Relaxed crystal structures

WMnB2 (Amm2), relaxed in r2SCAN:
{"group": "Amm2", "cell": {"a": 3.016, "b": 3.127, "c": 8.11}, "sites": [["W", "2a", 0, 0, 0], ["Mn", "2b", 0.5, 0, 0.2886], ["B", "2a", 0, 0, 0.7128], ["B", "2b", 0.5, 0, 0.5857]]}
